Relaxed surfaces of BaBPF10 (P-62m)

Miller indices refer to the conventional cell with roughly a = 10.5 Å, c = 6.3 Å. A slab's termination, or an adsorbate's site, needn't be the most stable one. Unless it was free, the lattice is the bulk crystal's, which may come from another functional.

A (11-21) slab (9 B, 9 Ba, 90 F and 9 P atoms), relaxed in r2SCAN with the first 42 atoms held:
117
Lattice="12.0993 0 0 -1.3282 12.0262 0 0 0 28.3529" pbc="T T F"
F 3.37 3.762 11.878
F 4.829 0.36 12.497
F 1.314 1.467 12.52
F -0.172 4.839 12.497
F 11.281 0.811 13.004
F -0.433 11.302 13.004
B 3.609 4.029 13.226
Ba 6.295 7.029 13.237
F 10.795 8.491 13.172
F 7.255 11.662 13.172
F 4.536 5.064 13.352
F 8.519 2.756 13.471
F 1.804 8.77 13.471
P 0.631 0.704 13.733
F 4.107 2.879 13.849
F 2.41 4.398 13.849
F 8.824 7.532 13.807
F 6.517 9.597 13.807
B 10.094 7.912 14.238
B 6.757 10.902 14.238
F 7.56 4.623 14.362
F 3.765 8.022 14.362
F 2.067 0.584 14.485
F 0.353 2.119 14.485
F 10.795 6.784 14.68
F 5.558 11.474 14.68
F 6.805 2.567 14.994
P 8.254 3.303 14.979
F 9.69 4.064 14.952
F 1.804 7.046 14.994
P 2.377 8.567 14.979
F 2.976 10.078 14.952
F 10.708 11.956 14.967
Ba 4.721 0.769 15.226
Ba 0.246 4.777 15.226
F 9.989 8.833 15.28
F 7.683 10.899 15.28
F 8.937 2.005 15.585
F 1.012 9.103 15.585
F 6.517 7.277 15.856
F 7.977 3.875 16.475
F 2.976 8.354 16.475
F 0.152 0.17 7.7
F 8.926 9.967 8.743
B 0.38 0.424 9.005
F 1.332 1.488 9.144
F 7.386 5.02 9.179
F 4.178 7.892 9.179
F 8.51 7.773 9.28
F 6.791 9.312 9.28
Ba 3.038 3.392 9.446
F 10.759 4.992 9.503
F 3.781 11.242 9.503
F 11.304 0.829 9.685
F -0.417 11.327 9.685
F 5.552 3.823 9.834
F 3.191 5.938 9.834
P 8.218 9.176 9.927
B 6.843 4.334 10.202
B 3.557 7.277 10.202
F 4.265 1.116 10.431
F 0.641 4.361 10.431
F 7.639 3.196 10.54
F 2.339 7.943 10.54
F 9.688 9.107 10.716
F 7.989 10.63 10.716
F 6.436 0.503 10.873
F -0.207 6.452 10.873
P 11.298 4.936 10.978
P 3.666 11.772 10.978
Ba 9.156 1.193 11.123
Ba 0.181 9.232 11.123
F 10.791 3.39 11.151
F 2.185 11.098 11.151
F 7.567 8.448 11.257
F 6.688 5.109 11.369
F 4.344 7.208 11.369
F 9.941 5.476 11.591
F 4.352 10.482 11.591
F 4.671 5.216 16.789
F 4.244 2.994 17.044
F 2.51 4.547 17.044
Ba 9.527 10.637 17.066
F 11.715 3.155 17.229
B 6.786 7.577 17.181
F 1.85 11.991 17.229
F 7.71 8.609 17.301
F 6.269 0.074 17.511
F -0.615 6.239 17.511
F 10.999 1.095 17.934
P 3.888 4.342 17.862
F 7.289 6.434 17.85
F 5.595 7.952 17.85
F -0.119 11.053 17.934
F 10.64 8.177 18.328
F 6.959 11.473 18.328
B 11.349 2.398 18.359
B 1.138 11.543 18.359
F 5.315 4.196 18.72
F 3.587 5.744 18.72
F 7.479 1.558 18.788
F 0.728 7.605 18.788
F 10.135 2.995 18.875
F 1.864 10.402 18.875
P 6.925 0.017 18.996
F 3.157 3.524 18.98
Ba 7.968 4.212 18.972
P -0.744 6.885 18.996
Ba 3.312 8.382 18.972
F 9.877 6.167 19.162
F 5.046 10.494 19.162
F 2.355 0.455 19.315
F 0.193 2.391 19.315
F 5.579 0.575 19.615
F -0.04 5.608 19.615
F 11.211 7.555 20.43
F 6.278 11.972 20.43

A (10-11) slab (6 B, 6 Ba, 60 F and 6 P atoms), relaxed in r2SCAN with the first 33 atoms held:
78
Lattice="10.4071 0 0 5.2036 10.9232 0 0 0 27.8796" pbc="T T F"
F 4.489 0.694 11.954
F 9.513 9.348 12.122
Ba 10.407 0.272 12.242
F 3.266 3.555 12.343
F 7.72 10.677 12.597
B 9.114 10.565 12.674
F 11.878 4.871 12.833
F 1.274 2.606 12.993
F 6.477 2.607 12.992
F 5.867 6.673 12.991
F 12.195 8.071 12.997
F 13.809 9.656 13.296
F 8.275 3.926 13.48
F 8.47 1.657 13.642
P 2.278 3.718 13.623
F 9.513 6.793 13.871
B 12.994 8.716 13.94
F 9.513 10.639 14.008
F 3.266 4.852 14.238
P 7.481 2.791 14.257
F 3.071 2.584 14.399
F 13.809 7.777 14.583
F 6.477 3.904 14.887
F 11.681 3.903 14.888
F 12.195 9.362 14.883
F 5.867 10.76 14.888
F 6.674 1.638 15.047
B 9.114 6.868 15.206
F 7.72 6.756 15.282
F 8.47 2.955 15.537
Ba 5.204 6.237 15.637
F 9.513 8.085 15.757
F 9.693 5.816 15.926
F 12.5 9.844 8.247
F 9.569 3.325 8.591
F 7.625 1.043 9.046
F 5.65 0.012 9.445
P 12.428 10.524 9.665
F 5.966 7.094 9.81
B 9.386 3.441 9.928
F 13.979 10.188 9.976
F 8.007 3.548 10.258
F 11.957 9.128 10.342
F 10.022 4.619 10.417
F 9.916 2.331 10.627
Ba 5.618 2.615 10.653
F 7.147 0.329 11.143
F 5.827 5.262 11.183
F 7.525 6.807 11.438
P 5.89 6.902 11.385
F 4.3 6.965 11.365
Ba 10.408 6.942 11.572
F 5.983 8.511 11.619
F 5.948 8.84 16.14
F 7.592 10.42 16.341
P 5.97 10.445 16.51
Ba 10.583 10.507 16.617
F 14.79 10.458 16.573
F 0.829 1.127 16.755
F 12.545 5.997 16.768
F 4.249 1.85 16.925
F 4.525 4.123 16.957
Ba 10.473 3.723 17.436
F 11.825 8.09 17.361
F 3.631 7.486 17.623
B 3.976 3.028 17.681
F 2.568 3.178 17.698
F 7.084 1.226 17.853
F 6.107 10.135 18.044
F 7.785 3.427 18.139
P 12.612 6.883 18.151
F 9.195 1.745 18.632
F 11.156 6.234 18.557
B 7.817 2.115 18.699
F 4.49 2.935 18.921
F 2.952 5.692 18.883
F 12.637 7.778 19.445
F 7.35 2.082 19.961

A (11-20) slab (6 B, 6 Ba, 60 F and 6 P atoms), relaxed in r2SCAN with the first 36 atoms held:
78
Lattice="6.1712 0 0 0 18.0257 0 0 0 27.686" pbc="T T F"
P 0 0 11.965
F 1.148 1.15 11.98
F 5.023 1.15 11.98
F 1.148 16.875 11.98
F 5.023 16.875 11.98
F 1.148 4.506 12.59
F 5.023 4.506 12.59
F 1.148 13.52 12.59
F 5.023 13.52 12.59
F 0 6.466 12.787
F 0 11.56 12.787
F 1.943 9.013 13.104
F 4.228 9.013 13.104
F 0 0 13.578
P 0 5.068 13.594
P 0 12.958 13.594
F 3.086 2.376 13.833
F 3.086 15.649 13.833
B 3.086 9.013 13.903
F 0 3.693 14.387
F 0 14.332 14.387
F 1.148 5.656 14.582
F 5.023 5.656 14.582
F 1.148 12.37 14.582
F 5.023 12.37 14.582
F 3.086 7.874 14.718
F 3.086 10.152 14.718
B 3.086 2.24 15.226
B 3.086 15.785 15.226
F 1.943 1.548 15.626
F 4.228 1.548 15.626
F 0 9.013 15.581
F 1.943 16.478 15.626
F 4.228 16.478 15.626
F 3.086 3.515 15.805
F 3.086 14.511 15.805
F 1.937 0 8.011
F 4.234 0 8.011
F 3.086 6.852 8.593
F 3.086 11.174 8.593
B 3.086 0 8.72
F 3.086 1.154 9.628
F 3.086 16.871 9.628
B 3.086 6.764 9.939
B 3.086 11.262 9.939
F 0 0 10.391
F 3.086 5.385 10.353
F 3.086 12.641 10.353
F 1.936 7.365 10.505
F 4.235 7.365 10.505
F 1.936 10.66 10.505
F 4.235 10.66 10.505
Ba 3.086 2.995 11.311
Ba 0 9.013 11.324
Ba 3.086 15.031 11.311
Ba 0 0 16.429
Ba 3.086 5.999 16.549
Ba 3.086 12.027 16.549
F 1.159 7.855 17.164
F 5.012 7.855 17.164
P 0 9.013 17.169
F 1.159 10.171 17.164
F 5.012 10.171 17.164
F 0 2.529 17.484
F 0 15.497 17.484
F 1.138 4.518 17.618
F 5.033 4.518 17.618
F 1.138 13.507 17.618
F 5.033 13.507 17.618
P 0 3.781 18.573
P 0 14.245 18.573
F 0 9.013 18.744
F 1.151 3.058 19.382
F 5.02 3.058 19.382
F 1.151 14.968 19.382
F 5.02 14.968 19.382
F 0 5.041 19.53
F 0 12.985 19.53

A (10-10) slab (6 B, 6 Ba, 60 F and 6 P atoms), relaxed in r2SCAN with the first 46 atoms held:
78
Lattice="6.1712 0 0 0 10.4071 0 0 0 33.8269" pbc="T T F"
F 0 0.939 12.407
B 3.086 2.617 12.407
F 1.943 3.416 12.407
F 4.228 3.416 12.407
Ba 0 5.204 12.407
F 0 8.145 12.407
P 0 9.759 12.407
F 3.086 1.802 13.546
F 1.148 9.744 13.557
F 5.023 9.744 13.557
F 1.943 6.097 13.955
F 4.228 6.097 13.955
B 3.086 6.497 14.647
F 3.086 7.891 14.783
F 0 3.733 14.954
Ba 3.086 0 15.411
F 1.148 1.937 15.764
F 5.023 1.937 15.764
F 3.086 5.918 15.922
F 0 7.336 16.1
P 0 2.926 16.352
F 1.148 3.93 16.914
F 5.023 3.93 16.914
F 1.148 9.133 16.913
F 5.023 9.133 16.913
P 0 8.13 17.475
F 0 2.132 17.727
F 3.086 0.714 17.905
F 1.148 7.141 18.063
F 5.023 7.141 18.063
Ba 3.086 5.204 18.416
F 0 8.936 18.873
F 3.086 2.687 19.044
B 3.086 1.293 19.18
F 1.943 0.894 19.872
F 4.228 0.894 19.872
F 1.148 4.54 20.27
F 5.023 4.54 20.27
F 3.086 7.006 20.281
Ba 0 0 21.42
F 0 2.941 21.42
P 0 4.555 21.42
F 0 6.143 21.42
B 3.086 7.82 21.42
F 1.943 8.62 21.42
F 4.228 8.62 21.42
F 0 2.341 6.895
F 1.17 0.369 7.05
F 5.001 0.369 7.05
P 0 1.122 7.871
F 1.148 1.814 8.816
F 5.023 1.814 8.816
F 0 10.254 8.914
F 3.086 5.639 8.968
Ba 3.086 10.368 9.359
F 3.086 7.806 9.719
B 3.086 6.418 10.074
F 1.937 6.187 10.87
F 4.235 6.187 10.87
F 3.086 1.799 11.262
F 1.161 9.739 11.272
F 5.011 9.739 11.272
F 1.161 4.535 22.555
F 5.011 4.535 22.555
F 3.086 7.003 22.565
F 1.937 0.984 22.957
F 4.235 0.984 22.957
B 3.086 1.214 23.753
F 3.086 2.602 24.108
Ba 3.086 5.165 24.468
F 3.086 0.436 24.858
F 0 5.05 24.913
F 1.148 7.018 25.011
F 5.023 7.018 25.011
P 0 6.325 25.955
F 1.17 5.572 26.777
F 5.001 5.572 26.777
F 0 7.545 26.932

A (21-31) slab (12 B, 12 Ba, 120 F and 12 P atoms), relaxed in r2SCAN with the first 73 atoms held:
156
Lattice="12.0993 0 0 1.8194 16.0417 0 0 0 29.8773" pbc="T T F"
B 8.085 1.132 12.103
Ba 9.443 13.173 12.094
F 6.886 1.796 12.39
F 12.036 2.334 12.548
F 11.971 13.802 12.521
Ba 4.721 3.211 12.591
F 8.937 4.498 12.632
F 7.683 11.298 12.692
F 4.461 7.607 12.778
B 6.757 10.265 12.827
B 13.242 14.278 12.844
F 6.913 14.415 12.937
F 4.304 0.511 12.999
F 7.977 6.53 13.03
F 9.011 1.387 13.113
F 5.558 10.777 13.339
F 2.329 7.092 13.411
F 11.667 9.092 13.38
P 5.525 15.095 13.4
F 1.843 13.294 13.553
F 13.137 15.428 13.626
F 7.255 9.304 13.716
F 4.043 5.605 13.791
F 10.708 11.122 13.78
F 4.952 13.626 13.792
F 11.73 5.995 13.865
F 4.159 15.765 13.855
P 3.779 7.17 14.143
F 3.501 8.726 14.52
F 12.838 10.726 14.49
Ba 3.393 11.486 14.58
F 9.665 14.063 14.57
F 3.171 2.923 14.651
P 11.402 9.996 14.705
F 6.28 3.268 14.871
F 5.215 7.239 14.901
F 9.953 9.287 14.903
F 6.123 15.26 14.902
F 10.993 4.152 14.991
Ba 10.771 1.523 15.077
B 11.232 5.523 15.085
F 10.034 6.187 15.372
F 1.2 2.151 15.503
F 3.084 6.725 15.53
Ba 7.869 7.602 15.574
F 12.085 8.889 15.615
F 10.831 15.69 15.674
B 2.471 2.627 15.826
F 7.609 11.998 15.761
B 9.904 14.656 15.809
F 8.241 2.764 15.92
F 7.452 4.902 15.981
F 11.124 10.921 16.013
F 12.159 5.779 16.096
F 8.706 15.168 16.321
P 6.853 3.445 16.382
F 5.477 11.483 16.393
F 2.715 13.483 16.362
F 3.171 1.644 16.535
F 2.366 3.778 16.608
F 10.402 13.696 16.698
F 6.28 1.975 16.774
F 5.488 4.115 16.837
F 7.191 9.996 16.774
F 2.779 10.386 16.847
F 13.856 15.513 16.762
P 6.926 11.561 17.125
F 6.648 13.117 17.503
F 3.886 15.118 17.472
F 10.993 2.413 17.552
F 6.319 7.314 17.633
Ba 6.541 15.877 17.562
P 2.45 14.387 17.687
F 7.416 13.005 7.788
F 3.279 5.193 8.467
F 10.623 10.298 8.526
F 1.856 10.319 8.939
F 6.376 11.37 9.008
B 6.793 12.721 8.958
F 5.6 13.541 9.075
Ba 6.262 8.687 9.383
F 4.504 6.806 9.52
F 8.79 9.3 9.465
B 3.514 5.775 9.668
B 10.083 9.883 9.699
F 3.014 12.148 9.712
F 1.508 2.996 9.828
Ba 3.476 14.75 9.807
F 3.865 10.011 9.943
F 7.593 13.009 10.074
F 2.352 6.382 10.196
F 10.885 8.886 10.312
F 11.43 2.62 10.374
F 8.47 4.763 10.403
P 2.439 10.71 10.353
F 4.004 4.847 10.614
F 9.918 10.951 10.605
F 7.517 6.785 10.819
F 13.197 11.449 10.772
F 0.941 1.05 10.886
F 8.555 1.493 10.875
F 1.943 9.318 11.011
P 0.689 2.687 11.166
F 0.519 4.277 11.461
F 9.676 6.37 11.506
Ba 12.345 7.108 11.646
F 6.51 9.679 11.585
F 1.827 14.547 11.634
P 8.249 5.596 11.727
F 3.12 11.138 11.765
F 6.776 4.92 11.942
F 4.961 14.914 11.859
F 2.109 2.689 11.988
F 9.609 15.768 12.093
F 9.47 7.628 17.783
F 1.939 8.494 17.842
F 8.412 11.651 17.843
F 13.082 13.631 17.829
F 7.487 3.612 17.859
Ba 1.821 5.881 18.104
B 2.278 9.854 18.068
F 13.16 10.551 18.346
F 4.339 6.503 18.453
F 6.287 11.134 18.495
Ba 11.038 11.961 18.519
F 12.028 4.144 18.65
F 3.137 13.244 18.552
F 8.645 0.069 18.661
B 11.27 2.952 18.834
B 5.626 6.973 18.824
F 11.416 7.134 18.845
F 10.55 9.262 18.982
F 2.155 15.249 18.97
F 3.155 9.985 19.078
P 9.988 7.751 19.337
F 5.493 2.639 19.366
F 10.022 3.339 19.419
F 3.524 3.802 19.448
F 6.331 5.868 19.404
F 8.386 15.708 19.449
F 3.525 1.501 19.518
F 11.924 2.08 19.625
F 9.441 6.236 19.621
F 5.55 7.998 19.69
F 10.044 14.118 19.725
F 8.59 8.361 19.751
P 9.914 15.733 20.109
F 7.893 1.292 20.447
P 4.204 2.682 20.413
Ba 7.706 3.97 20.376
F 11.368 15.736 20.714
F 10.55 7.865 20.815
F 5.007 3.877 21.21
F 4.944 1.597 21.314
F 2.98 2.761 21.392
F 9.269 15.346 21.498

A (20-21) slab (9 B, 9 Ba, 90 F and 9 P atoms), relaxed in r2SCAN with the first 43 atoms held:
117
Lattice="10.4071 0 0 5.2036 15.2829 0 0 0 27.4244" pbc="T T F"
F 11.878 8.466 11.563
F 9.513 10.624 11.902
F 12.195 13.383 12
F 4.489 4.234 12.127
F 13.809 11.788 12.246
Ba 10.407 3.932 12.539
F 6.477 6.383 12.468
F 11.681 6.382 12.469
F 8.275 7.79 12.489
P 12.685 7.641 12.692
F 0.663 1.274 12.894
F 3.266 8.916 12.894
F 4.31 2.151 13.041
F 2.517 3.562 13.046
B 9.114 11.139 13.135
P 5.852 14.952 13.146
F 7.466 14.952 13.146
Ba 10.407 14.952 13.146
F 14.672 14.952 13.146
B 3.91 3.482 13.156
F 7.72 11.058 13.245
F 9.513 12.47 13.25
F 8.47 5.705 13.397
F 5.867 13.346 13.397
P 7.481 6.979 13.599
F 3.071 6.831 13.802
F 6.477 8.238 13.822
F 11.681 8.237 13.823
Ba 5.204 10.688 13.752
F 8.605 2.832 14.046
F 9.693 10.387 14.165
F 6.991 1.238 14.291
F 4.31 3.996 14.389
F 6.674 6.155 14.728
F 8.47 7.56 14.751
F 5.867 15.201 14.752
B 7.79 2.161 14.965
F 11.071 4.404 15.179
F 13.673 12.045 15.179
F 11.878 13.449 15.203
F 4.31 0.325 15.541
F 6.991 3.084 15.639
F 4.489 9.217 15.766
F 5.876 9.73 7.853
F 1.615 3.456 7.97
F 3.266 1.914 8.105
F 9.676 5.522 8.208
F 10.059 14.233 8.451
F 8.394 2.882 8.925
F 6.421 1.756 8.976
F 7.854 13.885 9.001
F 1.2 1.471 9.058
P 2.349 2.683 9.138
Ba 5.326 14.346 9.107
F 7.685 6.082 9.203
F 5.913 11.58 9.21
F 9.39 12.195 9.231
F 3.458 3.918 9.263
B 9.107 6.067 9.302
B 9.229 13.624 9.329
F 9.521 7.443 9.425
F 4.214 10.041 9.382
P 5.809 9.953 9.423
F 8.395 0.648 9.452
F 7.438 9.868 9.499
F 5.722 8.334 9.671
Ba 10.306 9.847 9.753
P 7.605 2.006 9.988
F 1.396 3.467 10.217
Ba 5.343 5.602 10.211
F 3.042 1.931 10.358
F 13.804 13.106 10.378
F 9.448 5.416 10.496
F 6.868 3.357 10.575
F 12.176 11.525 10.65
F 9.443 14.006 10.652
F 5.787 10.183 11.025
F 6.861 1.115 11.108
F 8.825 2.237 11.055
B 12.987 12.455 11.338
F 3.262 7.063 11.512
F 5.88 14.697 11.528
F 8.115 12.884 15.807
F 8.618 1.491 15.888
F 6.63 11.193 15.935
F 11.704 11.358 16.142
Ba 10.307 8.914 16.345
P 12.692 12.639 16.363
F 13.723 13.934 16.49
F 12.848 8.565 16.563
F 2.354 4.693 16.662
Ba 5.16 4.755 16.729
F 10.958 6.118 16.692
F 4.227 7.14 16.677
B 4.041 0.863 16.824
F 4.172 2.276 16.754
P 11.147 4.51 16.818
B 3.847 8.506 16.811
F 11.376 2.866 16.856
F 9.584 4.28 16.89
F 8.695 10.981 16.953
P 7.482 12.082 17.039
F 2.668 0.584 17.123
F 6.21 13.171 17.051
Ba 0.117 0.314 17.253
F 13.544 11.847 17.434
F 7.352 5.76 17.538
F 11.749 13.248 17.464
F 8.467 7.775 17.714
F 4.86 0.36 17.773
F 4.146 8.989 18.028
F 8.281 12.973 18.069
F 6.786 11.267 18.19
F 11.289 4.581 18.386
B 7.824 6.741 18.498
F 6.729 7.249 19.136
F 8.747 6.165 19.316

A (10-12) slab (12 B, 12 Ba, 120 F and 12 P atoms), relaxed in r2SCAN with the first 92 atoms held:
156
Lattice="10.4071 0 0 0 19.0528 0 0 0 31.1046" pbc="T T F"
P 2.278 7.73 12.088
F 8.275 7.492 12.169
F 4.489 16.85 12.227
F 6.991 13.154 12.284
Ba 0 16.366 12.392
F 1.471 6.408 12.54
F 8.47 9.721 12.62
B 3.91 15.644 12.64
F 2.517 15.772 12.596
F 5.867 2.537 12.652
F 4.31 11.689 12.786
F 1.274 8.634 12.992
F 6.477 8.633 12.993
F 8.605 14.602 12.997
F 3.266 0.45 13.366
Ba 0 3.998 13.366
F 4.265 3.998 13.366
P 5.852 3.998 13.366
F 7.466 3.998 13.366
F 3.266 7.545 13.365
B 7.79 13.524 13.366
F 8.605 12.447 13.734
F 1.274 18.415 13.739
F 6.477 18.416 13.739
F 4.31 15.359 13.945
F 5.867 5.458 14.079
F 2.517 11.276 14.135
B 3.91 11.405 14.091
F 8.47 17.327 14.111
F 1.471 1.588 14.191
Ba 0 10.682 14.339
F 6.991 13.894 14.447
F 4.489 10.199 14.504
P 2.278 0.265 14.643
F 8.275 0.504 14.562
F 9.513 6.091 14.702
F 5.867 3.281 14.825
F 0.663 15.24 14.826
F 4.31 12.43 14.948
P 7.481 18.256 15.007
F 9.693 8.323 15.146
F 3.071 18.018 15.089
F 1.787 4.627 15.204
Ba 5.204 7.84 15.312
F 3.266 1.194 15.539
F 7.72 7.245 15.515
F 6.674 16.934 15.46
B 9.114 7.117 15.559
F 0.663 13.063 15.571
F 9.513 3.163 15.705
F 1.274 0.106 15.912
F 6.477 0.107 15.911
F 3.401 6.075 15.916
B 2.587 4.997 16.285
F 8.47 10.976 16.286
P 0.648 14.524 16.285
F 2.262 14.524 16.285
Ba 5.204 14.524 16.285
F 9.468 14.524 16.285
F 8.47 18.071 16.284
F 3.401 3.92 16.654
F 1.274 9.889 16.658
F 6.477 9.888 16.658
F 9.513 6.832 16.865
B 9.114 2.878 17.01
F 3.266 8.8 17.03
F 0.663 15.984 16.999
F 7.72 2.749 17.054
F 6.674 12.114 17.11
Ba 5.204 2.155 17.258
F 9.693 1.672 17.423
F 1.787 5.367 17.366
F 3.071 11.029 17.481
P 7.481 10.791 17.563
F 4.31 16.617 17.621
F 5.867 6.713 17.745
F 0.663 13.807 17.744
F 9.513 3.903 17.867
P 2.278 9.729 17.926
F 8.275 9.491 18.008
F 6.991 15.153 18.123
F 4.489 18.849 18.066
Ba 0 18.365 18.231
F 1.471 8.407 18.379
F 2.517 17.771 18.434
F 5.867 4.536 18.49
F 8.47 11.72 18.458
B 3.91 17.643 18.478
F 4.31 13.688 18.624
F 1.274 10.633 18.831
F 6.477 10.631 18.831
F 8.605 16.6 18.835
F 7.247 16.181 8.207
F 0.821 12.424 9.405
F 7.543 18.015 9.556
F 9.49 1.21 9.714
F 5.599 16.868 9.668
P 7.182 16.44 9.755
F 6.742 14.906 10.032
F 8.737 16.074 9.954
F 0.971 14.486 10.433
F 8.423 9.042 10.454
Ba 5.23 12.405 10.637
F 6.453 7.963 10.822
F 1.29 7.91 10.852
F 2.481 12.803 10.9
P 0.83 12.914 10.908
F 9.648 13.067 10.92
B 9.375 0.96 11.036
F 3.265 6.825 11.224
F 6.632 10.209 11.315
F 7.108 16.742 11.38
F 9.928 18.76 11.389
Ba 5.61 0.041 11.457
F 8.015 0.968 11.457
F 0.737 11.416 11.485
P 7.477 8.787 11.694
F 3.086 9.069 11.696
F 10.045 1.961 11.798
F 4.336 14.628 11.776
F 5.876 4.677 11.93
F 0.899 13.462 12.451
F 1.998 1.598 18.32
F 7.602 5.951 19.008
P 5.982 5.997 19.21
Ba 0.068 6.107 19.218
F 3.26 9.534 19.193
B 7.775 15.505 19.23
F 1.316 3.487 19.429
F 4.403 6.084 19.352
F 8.682 14.422 19.521
F 3.508 2.774 19.554
F 4.304 17.358 19.752
P 2.057 2.104 19.881
F 6.145 7.497 19.867
B 3.942 13.353 19.942
Ba 0.024 12.605 20.011
F 2.501 13.263 19.993
F 0.571 1.396 20.081
F 4.42 12.041 20.245
F 2.751 0.739 20.3
F 7.06 15.81 20.326
F 9.265 8.196 20.512
F 6.139 5.329 20.631
F 4.383 14.239 20.855
F 1.705 7.26 21.033
Ba 5.101 9.611 21.034
F 9.64 10.407 21.052
F 2.066 2.621 21.372
B 9.043 9.175 21.494
F 7.639 9.443 21.567
F 2.487 9.289 21.845
F 3.837 7.484 21.884
B 2.471 7.873 22.059
F 9.527 8.819 22.7
F 2.016 7.552 23.286

A (30-31) slab (12 B, 12 Ba, 120 F and 12 P atoms), relaxed in r2SCAN with the first 63 atoms held:
156
Lattice="10.4071 0 0 5.2036 20.591 0 0 0 28.6008" pbc="T T F"
F 2.262 7.152 12.138
Ba 5.204 7.152 12.138
F 9.468 7.152 12.138
P 11.055 7.152 12.138
F 8.47 15.203 12.324
F 8.605 10.425 12.465
F 6.674 13.816 12.549
F 4.31 11.632 12.597
F 4.31 4.728 12.68
F 11.071 5.616 12.67
B 3.91 3.397 12.802
F 8.275 20.578 12.758
F 2.517 3.338 12.924
F 8.47 1.167 12.958
F 6.991 8.899 12.988
F 4.489 17.014 13.029
F 6.477 19.19 12.986
F 11.681 19.189 12.987
P 12.685 20.468 12.984
F 11.071 12.172 13.302
Ba 10.407 3.063 13.489
B 7.79 9.927 13.489
Ba 10.407 16.79 13.489
F 11.071 7.681 13.675
F 4.489 2.839 13.948
F 1.274 0.664 13.991
F 6.477 0.663 13.992
F 6.991 10.954 13.989
F 8.47 18.686 14.02
P 7.481 19.976 13.994
F 12.924 16.515 14.053
B 14.317 16.456 14.176
F 13.478 19.866 14.22
F 11.071 14.237 14.308
F 4.31 15.125 14.298
F 6.674 6.037 14.428
F 4.31 8.222 14.38
F 8.605 9.428 14.513
F 8.47 4.651 14.654
Ba 5.204 12.701 14.839
F 9.468 12.701 14.839
P 11.055 12.701 14.839
F 12.669 12.701 14.839
F 3.266 0.16 15.025
F 8.605 15.974 15.166
F 14.717 17.18 15.298
F 6.674 19.365 15.25
F 4.31 10.277 15.381
F 11.071 11.165 15.371
F 3.071 5.536 15.459
B 3.91 8.946 15.503
F 2.517 8.887 15.625
F 9.693 1.972 15.731
F 1.274 4.148 15.687
F 6.477 4.147 15.688
P 7.481 5.426 15.685
F 8.47 6.716 15.659
F 6.991 14.448 15.69
F 11.071 17.721 16.004
Ba 5.204 1.748 16.19
Ba 10.407 8.612 16.19
B 7.79 15.475 16.19
F 11.071 13.23 16.376
F 1.729 0.525 8.159
F 10.533 2.049 8.724
F 9.618 17.102 8.989
F 12.042 15.478 9.05
F 2.334 2.377 9.356
P 1.192 1.204 9.505
F 8.256 4.628 9.46
F 9.692 19.318 9.484
F 13.735 14.063 9.555
F 7.709 18.151 9.713
F 5.337 20.557 9.724
Ba 4.862 1.19 9.805
B 9.124 18.03 9.822
F 6.663 3.094 10.055
F 8.401 14.905 10.084
F 2.304 0.334 10.34
F 6.614 13.53 10.303
F 13.798 16.262 10.301
F 4.834 11.297 10.382
P 12.738 14.974 10.375
B 7.503 4.188 10.498
F 11.635 13.731 10.487
F 11.08 6.676 10.621
F 0.71 1.848 10.915
F 6.615 5.223 10.94
Ba 5.348 18.002 10.861
Ba 10.544 11.354 10.982
F 13.074 11.059 11.098
F 6.529 15.662 11.187
F 11.71 15.918 11.243
F 9.423 17.811 11.18
P 7.528 14.352 11.286
B 4.058 10.911 11.419
F 8.563 13.075 11.454
F 8.27 3.75 11.581
F 11.07 8.737 11.639
F 6.652 0.492 11.712
F 4.306 2.684 11.669
F 4.254 9.517 11.674
F 13.397 14.509 11.747
F 13.656 19.701 11.924
F 4.5 8.38 16.63
F 3.32 3.648 16.682
P 2.297 4.934 16.718
F 6.459 6.221 16.682
F 11.72 6.231 16.71
F 6.989 16.503 16.693
F 7.687 1.628 16.766
F 9.341 0.056 16.926
B 9.096 1.457 16.916
F 8.256 4.83 16.916
F 6.833 11.714 16.95
F 4.215 13.966 17.02
F 11.154 19.749 17.051
F 8.768 10.574 17.216
F 8.621 14.99 17.219
F 12.777 18.17 17.425
Ba 5.184 18.355 17.457
F 9.571 18.183 17.638
P 11.152 18.208 17.571
F 3.354 5.73 17.711
F 3.57 0.771 17.884
F 6.786 9.623 17.908
F 2.951 11.052 17.858
F 9.554 2.054 18.023
F 1.558 4.334 17.951
F 11.193 16.605 18.007
F 4.237 15.985 18.12
P 7.571 11.035 18.235
F 9.173 7.69 18.269
F 11.818 9.478 18.338
B 4.045 14.583 18.276
F 7.092 19.82 18.266
F 8.39 12.447 18.485
F 13.08 14.397 18.661
Ba 5.32 7.509 18.818
Ba 10.541 14.077 18.755
B 2.757 0.19 18.939
F 11.489 11.653 19.056
F 11.293 18.642 19.075
P 12.713 10.53 19.226
F 6.393 11.507 19.168
F 4.885 14.092 19.213
F 3.495 9.375 19.341
F 8.338 10.36 19.438
F 1.992 1.158 19.501
F 9.501 5.804 19.53
B 9.024 7.07 19.566
F 7.554 7.009 19.755
F 8.765 20.109 19.808
F 3.17 11.56 20.054
F 9.546 7.864 20.53
F 12.032 9.974 20.531
